Relaxed structures from a DFT study of an O vacancy in amorphous InGaZnO4 of low density (4.75 g/cm³)

They can include metastable forms and reference structures, such as a clean host or a free molecule. Learned potentials proposed many of the starting structures, and made any amorphous part.

A periodic cell (Ga24In24O95Zn24, charge +2), relaxed in HSE06:
167
Lattice="13.7735 0 0 0 13.7735 0 0 0 13.7735" pbc="T T T"
O 8.65 8.439 0.028
O 11.849 10.535 0.002
O 3.449 9.786 0.095
O 0.888 12.263 0.132
Ga 13.147 1.556 0.214
O 11.97 0.161 0.32
O 8.644 2.189 0.423
O 2.551 7.047 0.373
O 5.7 7.719 0.415
O 5.31 2.798 0.514
O 9.906 5.38 0.617
Ga 1.854 10.77 0.618
Ga 2.498 5.223 0.711
In 10.578 8.932 0.714
Ga 7.501 7.144 0.828
Zn 12.543 12.125 0.792
Zn 4.774 0.997 0.907
O 6.778 10.845 1.028
O 3.014 0.293 1.055
Zn 7.016 12.696 1.069
O 12.389 4.885 1.323
O 7.256 5.326 1.483
In 4.04 7.69 1.673
Zn 5.615 4.169 1.834
O 8.768 13.357 1.831
O 13.336 2.102 1.94
O 4.018 5.3 1.861
Ga 10.94 5.764 2.101
O 6.121 0.379 2.237
O 1.48 4.6 2.153
In 8.046 1.443 2.34
Ga 13.563 3.897 2.335
O 11.095 7.56 2.3
O 2.3 11.348 2.312
Zn 7.74 9.955 2.408
O 9.848 10.07 2.353
O 7.639 7.983 2.594
O 11.919 12.518 2.621
O 4.788 9.443 2.802
In 2.387 13.543 2.92
Zn 12.713 0.441 3.008
In 9.971 12.059 3.004
O 7.073 3.124 3.083
Zn 8.119 4.802 3.212
Ga 3.72 10.84 3.305
O 10.033 4.911 3.487
O 3.24 7.357 3.552
Zn 10.167 8.537 3.569
In 2.678 5.392 3.68
O 0.645 0.023 3.836
O 3.714 1.383 3.758
Ga 5.238 0.324 3.855
O 4.131 12.572 3.925
O 12.977 4.194 4.029
O 8.024 11.047 4.068
O 9.444 2.056 4.264
Ga 7.559 7.548 4.385
In 11.108 3.483 4.548
O 7.003 5.845 4.513
In 4.467 8.562 4.716
O 12.09 1.316 4.758
O 3.953 4.176 4.815
O 6.692 0.555 4.926
Zn 7.565 2.37 4.912
O 9.733 12.942 4.923
O 9.109 8.273 5.053
O 3.354 10.266 5.074
Zn 7.763 12.749 5.053
Ga 3.237 2.492 5.151
Ga 10.418 0.766 5.295
O 1.435 5.764 5.353
O 1.432 2.627 5.468
O 6.458 8.644 5.555
In 0.346 0.817 5.712
In 5.626 4.944 5.732
In 0.163 4.246 5.944
In 8.228 10.007 5.889
Zn 3.24 11.959 5.917
O 4.324 7.045 6.163
O 6.812 3.369 6.262
Zn 2.423 6.878 6.439
O 1.949 13.375 6.363
O 11.902 3.834 6.457
O 4.017 1.815 6.657
O 7.399 11.826 6.759
O 10.239 1.447 7.029
Zn 5.807 2.121 7.285
O 4.343 12.753 7.357
Ga 3.144 0.414 7.5
O 13.327 1.541 7.544
In 5.804 7.755 7.47
O 9.302 9.834 7.638
Ga 11.705 2.437 7.653
O 5.818 5.492 7.763
Ga 6.099 12.723 7.809
O 6.831 0.64 8.016
Zn 8.742 0.827 8.047
O 7.74 7.385 8.031
O 0.703 4.344 8.103
O 2.135 7.226 8.293
Ga 7.506 5.725 8.711
Zn 0.871 2.191 8.829
In 8.58 11.343 8.797
Ga 1.913 5.471 8.89
O 5 8.925 8.919
O 2.412 1.083 9.007
Zn 9.016 8.46 9.008
O 5.652 2.916 9.104
O 9.517 13.075 9.114
O 12.642 6.813 9.242
O 6.58 11.768 9.273
O 11.508 3.167 9.361
Ga 5.163 4.616 9.377
O 8.909 4.899 9.361
O 3.401 4.812 9.717
Zn 3.416 8.236 9.669
In 13.014 4.784 9.803
In 0.462 7.963 9.815
O 8.47 1.709 9.905
Ga 6.565 1.712 10.137
Zn 9.642 3.308 10.149
O 6.322 5.775 10.213
O 8.266 9.865 10.298
In 6.107 10.08 10.302
O 5.392 0.329 10.532
O 0.244 2.935 10.549
O 1.201 5.932 10.547
Zn 3.465 0.943 10.575
O 1.969 9.067 10.604
Ga 9.438 0.22 10.66
O 9.528 7.506 10.69
Zn 12.351 2.09 10.993
O 12.872 9.053 10.987
In 11.551 7.395 11.072
Zn 8.812 5.723 11.194
O 11.028 0.82 11.255
O 3.681 7.194 11.416
Ga 2.897 5.447 11.525
O 12.056 5.428 11.5
O 3.441 2.441 11.757
O 6.563 2.629 11.816
O 6.345 8.669 11.833
Zn 8.389 8.681 11.907
O 5.321 11.167 11.9
O 9.565 4.043 12.002
Ga 5.034 12.953 11.959
O 3.196 13.289 11.995
Zn 1.572 2.85 12.058
In 5.701 6.677 12.074
O 8.72 0.019 12.33
O 4.564 4.95 12.354
Ga 4.913 3.163 12.531
In 2.393 8.46 12.584
O 7.593 6.071 12.763
Ga 12.912 9.405 12.806
Zn 7.296 1.214 12.913
O 1.914 4.595 12.884
O 0.873 1.295 12.998
O 11.962 2.611 13.006
O 11.764 7.927 13.112
In 11.419 4.6 13.198
In 10.319 1.018 13.278
Ga 2 13.636 13.333
O 5.943 13.665 13.417
In 5.579 9.843 13.517
O 0.82 9.441 13.56
In 8.28 4.256 13.68

A periodic cell (Ga24In24O95Zn24, charge +2), relaxed in r2SCAN:
167
Lattice="13.7735 0 0 0 13.7735 0 0 0 13.7735" pbc="T T T"
O 8.602 8.448 -0.001
O 3.442 9.742 0.12
Ga 13.15 1.576 0.204
O 0.879 12.276 0.151
O 12.001 0.157 0.382
O 8.646 2.167 0.411
O 2.501 7.044 0.368
O 5.672 7.699 0.382
O 5.226 2.886 0.48
O 9.846 5.374 0.599
Ga 1.849 10.769 0.609
Ga 2.488 5.226 0.696
In 10.54 8.942 0.68
Ga 7.486 7.12 0.814
Zn 12.574 12.104 0.805
Zn 4.777 1.056 0.893
O 3.033 0.308 1.034
O 6.757 10.871 1.035
Zn 6.996 12.718 1.092
O 12.35 4.882 1.289
O 7.228 5.313 1.492
In 4.005 7.738 1.651
O 4.015 5.331 1.835
O 8.778 13.366 1.787
O 13.333 2.117 1.935
Zn 5.599 4.176 1.879
O 1.461 4.602 2.117
Ga 10.896 5.756 2.071
O 6.13 0.427 2.222
Ga 13.534 3.917 2.311
O 11.065 7.554 2.261
O 9.796 10.058 2.326
O 2.328 11.352 2.295
In 8.076 1.465 2.363
Zn 7.694 9.947 2.405
O 7.622 7.975 2.578
O 11.92 12.476 2.63
O 4.834 9.449 2.786
Zn 12.674 0.435 2.945
In 2.382 13.55 2.901
In 9.949 12.043 2.981
O 7.015 3.133 3.091
Zn 8.083 4.804 3.218
Ga 3.765 10.853 3.278
O 9.995 4.912 3.474
O 3.197 7.398 3.54
Zn 10.109 8.501 3.523
O 3.708 1.399 3.739
In 2.671 5.409 3.654
O 0.607 0.015 3.78
Ga 5.244 0.357 3.842
O 4.16 12.589 3.898
O 12.952 4.24 4.003
O 7.977 11.068 4.045
O 9.386 2.049 4.229
Ga 7.537 7.543 4.381
In 11.089 3.48 4.521
O 6.964 5.845 4.509
O 12.054 1.341 4.696
In 4.47 8.564 4.712
O 3.967 4.186 4.762
O 6.678 0.577 4.945
Zn 7.514 2.399 4.928
O 9.713 12.934 4.905
O 9.092 8.278 5.032
Zn 7.743 12.768 5.032
Ga 3.241 2.517 5.13
O 3.384 10.296 5.054
Ga 10.391 0.766 5.259
O 1.428 5.774 5.334
O 1.428 2.648 5.408
O 6.446 8.656 5.552
In 0.34 0.833 5.653
In 5.581 4.977 5.779
In 0.142 4.252 5.915
In 8.207 10.018 5.872
Zn 3.294 12.005 5.862
O 4.327 7.017 6.149
O 6.839 3.424 6.301
O 2.004 13.435 6.27
O 11.879 3.836 6.441
Zn 2.427 6.886 6.406
O 4.037 1.894 6.662
O 7.41 11.88 6.761
O 10.222 1.455 6.994
O 4.363 12.797 7.33
Zn 5.791 2.248 7.372
Ga 3.164 0.46 7.454
O 13.328 1.542 7.498
In 5.829 7.716 7.486
Ga 11.697 2.431 7.629
O 9.291 9.824 7.615
O 5.81 5.499 7.818
Ga 6.111 12.778 7.814
O 7.822 7.338 7.867
Zn 8.739 0.852 8.034
O 6.813 0.715 8.075
O 0.692 4.316 8.061
O 2.1 7.266 8.25
Ga 7.577 5.655 8.535
Zn 0.868 2.2 8.786
Ga 1.917 5.474 8.782
In 8.589 11.349 8.773
O 5.001 8.914 8.912
O 2.397 1.079 8.97
Zn 8.976 8.427 8.964
O 9.542 13.088 9.069
O 5.729 2.992 9.201
O 8.973 4.847 9.234
O 12.613 6.782 9.206
O 6.588 11.815 9.28
O 11.525 3.121 9.358
O 3.432 4.863 9.561
Zn 3.415 8.227 9.644
Ga 5.261 4.672 9.681
In 13.021 4.758 9.785
In 0.442 7.938 9.778
O 8.52 1.692 9.913
Ga 6.603 1.665 10.122
Zn 9.66 3.304 10.126
O 6.574 5.915 10.184
O 8.262 9.847 10.262
In 6.102 10.106 10.283
O 5.374 0.318 10.522
Zn 3.438 0.882 10.53
O 0.259 2.909 10.534
O 1.209 5.889 10.477
Ga 9.489 0.197 10.643
O 9.476 7.466 10.648
O 1.971 9.03 10.588
Zn 12.366 2.054 10.987
In 11.508 7.358 11.038
O 12.856 9.027 10.958
Zn 8.643 5.701 11.083
O 11.091 0.738 11.274
Ga 2.909 5.413 11.378
O 3.693 7.156 11.423
O 12.111 5.416 11.507
O 3.437 2.338 11.759
O 6.622 2.558 11.84
O 4.756 4.793 11.761
O 6.345 8.696 11.816
O 9.515 4.076 11.946
Zn 8.389 8.666 11.872
O 5.296 11.171 11.896
Zn 1.592 2.828 12.016
In 5.713 6.711 12.05
Ga 5.013 12.957 11.963
O 3.163 13.244 11.97
O 8.751 13.724 12.31
Ga 4.933 3.081 12.457
In 2.37 8.437 12.57
O 2.102 4.557 12.826
O 7.553 6.064 12.788
Ga 12.887 9.394 12.777
Zn 7.343 1.135 12.91
O 0.869 1.301 12.979
O 11.94 2.596 12.985
O 11.723 7.921 13.08
In 11.35 4.589 13.161
In 10.33 0.957 13.299
Ga 2.001 13.643 13.326
O 5.92 13.672 13.423
O 0.802 9.457 13.53
In 5.583 9.846 13.51
In 8.224 4.222 13.647
O 11.846 10.54 13.76

A periodic cell (Ga24In24O95Zn24, charge +2), relaxed in HSE06:
167
Lattice="13.7735 0 0 0 13.7735 0 0 0 13.7735" pbc="T T T"
O 8.628 8.432 0.008
O 3.434 9.777 0.086
O 0.877 12.272 0.122
Ga 13.145 1.574 0.203
O 11.983 0.169 0.344
O 8.655 2.174 0.409
O 2.511 7.062 0.392
O 5.67 7.701 0.385
O 5.195 2.881 0.46
O 9.89 5.365 0.597
Ga 1.838 10.772 0.596
Ga 2.488 5.242 0.706
In 10.557 8.93 0.689
Ga 7.481 7.131 0.813
Zn 12.543 12.114 0.779
Zn 4.765 1.047 0.882
O 3.013 0.309 1.043
O 6.749 10.85 1.033
Zn 6.976 12.702 1.098
O 12.378 4.888 1.288
O 7.253 5.313 1.479
In 4.025 7.708 1.671
Zn 5.613 4.177 1.833
O 4.018 5.327 1.836
O 8.742 13.348 1.836
O 13.33 2.118 1.927
O 1.47 4.609 2.129
Ga 10.926 5.755 2.076
O 6.106 0.424 2.214
In 8.065 1.452 2.346
Ga 13.546 3.912 2.315
O 11.078 7.552 2.269
O 9.827 10.061 2.332
O 2.291 11.352 2.289
Zn 7.721 9.945 2.399
O 7.605 7.974 2.578
O 11.909 12.499 2.608
O 4.78 9.446 2.789
In 2.381 13.552 2.905
Zn 12.69 0.435 2.974
In 9.959 12.046 2.989
O 7.046 3.121 3.067
Zn 8.096 4.8 3.216
Ga 3.71 10.842 3.283
O 10.018 4.901 3.464
Zn 10.154 8.522 3.543
O 3.235 7.367 3.556
In 2.675 5.401 3.667
O 0.627 0.03 3.802
Ga 5.231 0.335 3.836
O 3.703 1.386 3.767
O 4.131 12.576 3.891
O 12.958 4.219 4.005
O 8.006 11.042 4.057
O 9.407 2.052 4.24
Ga 7.543 7.543 4.376
In 11.095 3.478 4.524
O 6.978 5.843 4.512
O 12.063 1.331 4.716
In 4.472 8.574 4.716
O 3.955 4.189 4.793
O 6.683 0.548 4.911
Zn 7.513 2.371 4.909
O 9.729 12.937 4.903
O 9.097 8.272 5.024
Zn 7.759 12.748 5.035
O 3.35 10.277 5.056
Ga 3.239 2.512 5.151
Ga 10.398 0.768 5.268
O 1.426 5.775 5.334
O 1.426 2.643 5.438
O 6.449 8.648 5.545
In 0.343 0.83 5.674
In 5.596 4.971 5.767
In 0.147 4.256 5.914
In 8.215 10.002 5.875
Zn 3.258 11.976 5.886
O 4.308 7.062 6.167
O 6.803 3.393 6.266
O 1.97 13.404 6.306
O 11.889 3.829 6.432
Zn 2.402 6.93 6.395
O 4.018 1.866 6.677
O 7.402 11.859 6.756
O 10.226 1.448 7.004
O 4.354 12.776 7.33
Zn 5.779 2.233 7.37
Ga 3.15 0.431 7.464
O 13.321 1.534 7.508
In 5.818 7.722 7.484
Ga 11.699 2.433 7.627
O 9.301 9.838 7.61
O 5.829 5.51 7.785
Ga 6.104 12.76 7.806
O 7.804 7.367 7.885
Zn 8.739 0.836 8.043
O 6.807 0.696 8.061
O 0.685 4.339 8.062
O 2.069 7.278 8.249
Ga 7.566 5.684 8.542
Zn 0.864 2.185 8.798
Ga 1.905 5.491 8.788
In 8.579 11.34 8.771
O 5.007 8.901 8.93
O 2.387 1.053 8.976
Zn 8.995 8.436 8.964
O 9.525 13.069 9.082
O 5.732 3 9.192
O 8.949 4.86 9.24
O 12.622 6.788 9.22
O 11.525 3.143 9.347
O 6.581 11.782 9.259
O 3.438 4.91 9.551
Zn 3.403 8.235 9.648
Ga 5.254 4.672 9.681
In 13.021 4.768 9.78
In 0.439 7.948 9.783
O 8.51 1.685 9.91
Ga 6.591 1.665 10.115
Zn 9.647 3.313 10.114
O 6.547 5.931 10.168
O 8.259 9.849 10.258
In 6.107 10.095 10.289
O 5.376 0.308 10.515
Zn 3.436 0.872 10.535
O 0.259 2.927 10.531
O 1.215 5.902 10.484
Ga 9.486 0.196 10.64
O 1.962 9.016 10.608
O 9.498 7.477 10.655
Zn 12.366 2.073 10.972
In 11.52 7.362 11.044
O 12.85 9.03 10.955
Zn 8.66 5.71 11.085
O 11.082 0.764 11.251
Ga 2.918 5.431 11.377
O 3.699 7.167 11.449
O 12.118 5.424 11.503
O 3.432 2.363 11.722
O 4.763 4.8 11.747
O 6.603 2.54 11.826
O 6.351 8.7 11.832
O 9.53 4.084 11.948
Zn 8.397 8.673 11.878
O 5.311 11.17 11.891
Zn 1.592 2.842 12.026
In 5.723 6.716 12.038
Ga 5.02 12.952 11.958
O 3.175 13.254 11.987
O 8.768 13.743 12.313
Ga 4.925 3.085 12.438
In 2.375 8.442 12.587
O 2.124 4.577 12.832
O 7.551 6.059 12.781
Ga 12.888 9.398 12.772
Zn 7.343 1.139 12.905
O 0.872 1.313 12.991
O 11.945 2.608 12.983
O 11.732 7.927 13.078
In 11.386 4.6 13.161
In 10.339 0.998 13.263
Ga 1.994 13.645 13.327
O 5.926 13.668 13.416
O 0.798 9.451 13.529
In 5.566 9.849 13.508
In 8.272 4.242 13.653
O 11.836 10.532 13.75

A periodic cell (Ga24In24O95Zn24, charge +2), relaxed in r2SCAN:
167
Lattice="13.7735 0 0 0 13.7735 0 0 0 13.7735" pbc="T T T"
O 8.662 8.411 0.132
O 3.54 9.752 0.137
O 1.05 12.296 0.067
Ga 13.222 1.623 0.249
O 2.612 7.069 0.242
Zn 12.897 12.236 0.286
O 8.599 2.303 0.411
O 5.549 2.89 0.449
O 9.822 5.428 0.506
Ga 1.982 10.764 0.613
Ga 2.513 5.265 0.676
In 10.614 9.069 0.704
O 5.81 8.023 0.793
O 12.141 0.154 0.928
Zn 4.803 1.169 0.91
Zn 6.961 12.838 0.9
O 3.089 0.351 1.006
Ga 7.493 7.359 1.136
O 6.832 10.986 1.092
O 12.261 4.918 1.316
O 7.234 5.506 1.419
O 8.898 13.573 1.539
In 4 7.752 1.659
Zn 5.59 4.291 1.828
O 4.003 5.383 1.847
O 13.598 2.336 1.874
Ga 10.809 5.868 1.998
O 1.425 4.875 2.148
O 6.188 0.432 2.254
In 8.018 1.606 2.325
Ga 13.549 4.132 2.34
O 10.936 7.642 2.265
O 2.37 11.402 2.307
O 10.208 10.264 2.407
O 7.761 8.208 2.829
Zn 6.811 9.993 2.756
In 9.292 11.982 2.84
Zn 12.81 0.821 2.853
In 2.401 13.625 2.885
O 4.882 9.616 3.009
O 6.984 3.249 3.079
Zn 8.022 4.934 3.174
O 9.927 5.05 3.439
Ga 3.716 10.96 3.448
O 3.22 7.509 3.546
Zn 9.884 8.636 3.459
O 3.719 1.498 3.596
In 2.679 5.512 3.7
O 0.54 13.736 3.688
Ga 5.232 0.425 3.871
O 12.928 4.283 4.047
O 4.113 12.698 3.994
O 7.705 11.203 4.067
O 9.344 2.239 4.256
O 6.785 5.915 4.332
In 11.015 3.676 4.54
O 9.579 13.141 4.525
O 12.03 1.323 4.575
Ga 7.539 7.52 4.586
O 4.016 4.23 4.677
Zn 7.478 2.646 4.932
In 4.388 8.599 4.894
O 6.625 0.689 5.048
Ga 3.221 2.603 5.039
Ga 10.338 0.858 5.142
O 9.138 8.319 5.15
O 3.318 10.365 5.185
Zn 7.74 12.92 5.33
O 1.391 2.607 5.351
O 1.468 5.727 5.404
O 6.458 8.787 5.544
In 0.281 0.808 5.613
In 5.516 5.13 5.9
In 8.231 10.057 5.864
In 0.148 4.231 5.971
Zn 3.191 11.979 6.126
O 4.481 7.091 6.287
O 1.847 13.383 6.342
O 3.975 1.686 6.426
O 6.605 3.405 6.375
O 11.825 3.755 6.454
Zn 2.718 6.435 6.623
O 8.384 11.883 6.814
O 10.203 1.252 6.963
Zn 5.807 1.794 7.024
O 6.945 6.129 7.098
Ga 2.978 0.546 7.465
O 13.266 1.473 7.468
Ga 11.623 2.331 7.629
O 3.581 4.78 7.634
In 6.207 8.008 7.62
O 4.138 12.858 7.632
O 8.17 9.222 7.823
Zn 8.829 0.405 8.049
O 6.872 0.481 8.066
O 0.574 4.222 8.14
O 2.066 7.072 8.341
Ga 5.644 12.967 8.633
Zn 0.724 2.22 8.819
Ga 2.034 5.197 8.848
Ga 7.294 5.498 8.773
O 4.89 9.011 8.83
In 8.456 11.146 8.836
O 5.212 2.318 8.931
O 2.33 1.208 9.013
Ga 4.486 3.968 9.031
O 6.413 11.419 9
O 8.853 4.81 9.307
O 12.575 6.741 9.298
O 9.492 12.831 9.337
O 11.428 2.938 9.385
Zn 8.727 8.252 9.394
Zn 3.377 8.113 9.459
O 7.057 7.228 9.563
O 5.818 4.967 9.746
In 0.528 7.812 9.767
O 8.507 1.537 9.905
In 13.038 4.737 9.879
Ga 6.584 1.634 9.954
Zn 9.568 3.201 10.084
O 2.983 4.125 10.114
O 5.416 0.061 10.346
In 6.039 9.893 10.351
Zn 3.458 0.992 10.522
O 1.173 5.843 10.519
O 2.031 9.039 10.531
O 8.222 9.882 10.537
O 0.109 2.819 10.627
Ga 9.457 0.094 10.816
O 9.628 7.473 10.889
Zn 12.229 1.911 11.032
O 12.999 8.99 10.99
Zn 8.996 5.635 11.078
O 3.696 7.051 11.173
In 11.657 7.363 11.166
In 5.764 6.449 11.373
O 11.089 0.503 11.541
Ga 2.837 5.373 11.546
O 6.457 2.521 11.606
O 12.075 5.357 11.595
O 6.215 8.528 11.937
O 5.417 11.166 11.922
O 3.179 13.202 11.862
Zn 1.603 2.814 11.96
O 9.564 3.912 11.957
Zn 8.26 8.46 12.039
Ga 4.998 12.916 11.969
O 3.469 2.143 12.063
O 7.52 5.923 12.337
O 4.549 4.962 12.399
Ga 4.92 3.19 12.475
In 2.524 8.471 12.457
O 8.647 13.769 12.461
Ga 13.029 9.421 12.781
O 0.819 1.227 12.919
Zn 7.306 1.35 12.865
O 1.883 4.505 12.929
O 11.812 2.42 13.168
In 11.307 4.447 13.203
O 11.841 8.023 13.191
O 5.872 0.017 13.346
Ga 2.123 13.729 13.257
O 0.939 9.486 13.52
In 5.678 9.869 13.546
In 10.255 0.832 13.578
In 8.156 4.366 13.569
O 11.977 10.679 13.659

A periodic cell (Ga24In24O95Zn24, charge +2), relaxed in HSE06:
167
Lattice="13.7735 0 0 0 13.7735 0 0 0 13.7735" pbc="T T T"
O 8.641 8.422 0.103
O 3.498 9.739 0.128
O 1.042 12.32 0.088
Ga 13.189 1.636 0.314
O 8.592 2.264 0.283
O 2.417 7.172 0.252
Zn 12.884 12.257 0.262
O 5.586 2.908 0.359
O 9.798 5.369 0.546
Ga 1.952 10.779 0.624
Ga 2.238 5.401 0.733
In 10.58 9.133 0.679
O 5.711 7.975 0.755
O 12.115 0.153 0.928
Zn 4.814 1.209 0.879
Zn 6.928 12.778 0.856
O 3.116 0.364 0.992
Zn 5.33 4.754 0.953
O 6.742 10.939 1.046
Ga 7.437 7.403 1.095
O 7.152 5.526 1.282
O 12.218 4.952 1.376
O 8.854 13.536 1.501
In 3.875 7.835 1.64
O 3.815 5.519 1.772
O 13.498 2.351 1.949
Ga 10.76 5.921 2.014
In 7.91 1.542 2.134
O 6.129 0.393 2.22
O 1.289 4.924 2.239
O 10.93 7.703 2.211
O 2.381 11.375 2.308
O 10.21 10.34 2.388
Ga 13.43 4.131 2.458
Zn 6.792 10.028 2.745
O 7.736 8.232 2.774
Zn 12.882 0.773 2.935
In 9.34 12.059 2.899
In 2.473 13.623 2.866
Zn 7.914 4.901 3.045
O 4.866 9.605 3.027
O 7.301 3.098 3.177
Zn 9.92 8.7 3.435
O 9.831 5.261 3.495
O 3.162 7.535 3.544
Ga 3.71 10.957 3.475
O 3.739 1.5 3.612
In 2.636 5.54 3.729
O 0.666 13.725 3.692
Ga 5.243 0.432 3.881
O 7.742 11.213 4.05
O 4.138 12.69 3.959
O 12.838 4.282 4.164
O 6.795 5.934 4.268
Ga 7.557 7.527 4.514
O 9.49 13.373 4.464
O 12.182 0.941 4.716
O 9.611 2.449 4.675
O 3.95 4.256 4.715
In 10.889 4.063 4.79
In 4.375 8.568 4.885
Ga 3.205 2.597 5.041
Zn 7.68 2.6 5.008
O 6.595 0.668 5.095
O 9.137 8.341 5.095
O 3.332 10.341 5.206
Ga 10.459 0.909 5.263
Zn 7.751 12.934 5.341
O 1.38 2.569 5.376
O 1.445 5.703 5.444
O 6.461 8.757 5.515
In 0.313 0.729 5.662
In 5.578 5.1 5.786
In 8.207 10.042 5.837
In 0.17 4.185 6.042
O 4.494 7.041 6.245
Zn 3.133 11.892 6.221
O 6.609 3.384 6.325
O 3.95 1.656 6.42
O 1.823 13.305 6.443
O 11.863 3.822 6.601
Zn 2.743 6.366 6.658
O 8.43 11.85 6.782
Zn 5.807 1.773 6.96
O 10.327 1.169 7.109
O 6.934 6.084 7.072
Ga 2.99 0.519 7.479
O 13.325 1.509 7.511
In 6.222 7.962 7.583
O 4.147 12.83 7.645
Ga 11.682 2.332 7.708
O 3.506 4.75 7.7
O 8.172 9.2 7.782
Zn 8.879 0.385 8.104
O 6.893 0.47 8.101
O 0.593 4.226 8.219
O 2.079 7.067 8.365
Ga 5.653 12.94 8.632
Ga 7.28 5.452 8.742
O 4.936 8.945 8.837
In 8.476 11.116 8.791
Zn 0.76 2.226 8.869
O 5.252 2.332 8.875
Ga 2.046 5.196 8.924
O 2.36 1.2 9.021
Ga 4.483 3.952 9.032
O 6.441 11.398 8.974
O 8.828 4.742 9.269
O 12.591 6.709 9.329
Zn 8.749 8.226 9.346
O 9.527 12.758 9.347
O 11.468 2.949 9.459
O 7.097 7.188 9.52
Zn 3.394 8.094 9.473
O 5.798 4.982 9.737
In 0.534 7.797 9.751
O 8.552 1.478 9.928
Ga 6.607 1.581 9.866
In 13.063 4.726 9.94
Zn 9.581 3.168 10.086
O 3.05 4.163 10.207
O 5.394 0.029 10.328
In 6.072 9.879 10.324
Zn 3.439 0.933 10.538
O 2.035 9.026 10.512
O 8.243 9.86 10.487
O 1.205 5.867 10.566
O 0.141 2.821 10.679
Ga 9.521 0.021 10.817
O 9.662 7.456 10.847
Zn 9.009 5.627 11.007
O 13.009 8.976 10.97
Zn 12.252 1.914 11.075
O 3.728 7.055 11.248
In 11.677 7.352 11.174
In 5.796 6.456 11.337
O 6.474 2.47 11.513
O 11.131 0.473 11.56
Ga 2.878 5.401 11.616
O 12.156 5.383 11.678
O 9.623 3.949 11.931
O 6.255 8.518 11.908
O 5.378 11.126 11.882
O 3.164 13.188 11.89
O 3.47 2.133 12.045
Zn 1.611 2.83 12.02
Zn 8.305 8.466 11.996
Ga 4.982 12.882 11.954
O 7.533 5.87 12.268
Ga 4.953 3.136 12.367
In 2.45 8.511 12.44
O 8.694 13.691 12.444
O 4.657 4.951 12.521
Zn 7.335 1.275 12.74
Ga 12.985 9.467 12.742
O 0.821 1.27 13.015
O 1.908 4.535 12.964
O 11.804 2.429 13.191
In 11.322 4.46 13.238
O 11.79 8.089 13.16
O 5.883 0.002 13.301
Ga 2.112 13.743 13.28
In 8.192 4.339 13.499
O 0.89 9.56 13.484
In 5.629 9.821 13.5
In 10.271 0.802 13.557
O 11.929 10.725 13.606
